Relaxed crystal structures

Pb2IrO6 (Pnnm), relaxed in r2SCAN:
{"group": "Pnnm", "cell": {"a": 5.051, "b": 5.683, "c": 8.927}, "sites": [["Pb", "4e", 0, 0, 0.1906], ["Ir", "2c", 0, 0.5, 0], ["O", "4g", 0.197, 0.1999, 0], ["O", "8h", 0.2093, 0.6532, 0.1548]]}

Pb2IrO6 (P42/mnm), relaxed in r2SCAN:
{"group": "P4_2/mnm", "cell": {"a": 4.848, "c": 10.054}, "sites": [["Ir", "2a", 0, 0, 0], ["Pb", "4e", 0, 0, 0.3336], ["O", "4f", 0.2851, 0.2851, 0], ["O", "8j", 0.3173, 0.3173, 0.347]]}

Pb2IrO6 (Pbcn), relaxed in r2SCAN:
{"group": "Pbcn", "cell": {"a": 14.915, "b": 5.901, "c": 5.386}, "sites": [["Ir", "4c", 0, 0.1459, 0.25], ["Pb", "8d", 0.1634, 0.3099, 0.7133], ["O", "8d", 0.0802, 0.3672, 0.3806], ["O", "8d", 0.0694, 0.0931, 0.9374], ["O", "8d", 0.2604, 0.0888, 0.5335]]}

Ag2IrO4 (C2/m), relaxed in r2SCAN:
{"group": "C2/m", "cell": {"a": 12.238, "b": 3.099, "c": 5.064, "beta": 111.99}, "sites": [["Ag", "4i", 0.3052, 0, 0.3399], ["Ir", "2a", 0, 0, 0], ["O", "4i", 0.1463, 0, 0.9676], ["O", "4i", 0.4504, 0, 0.7359]]}
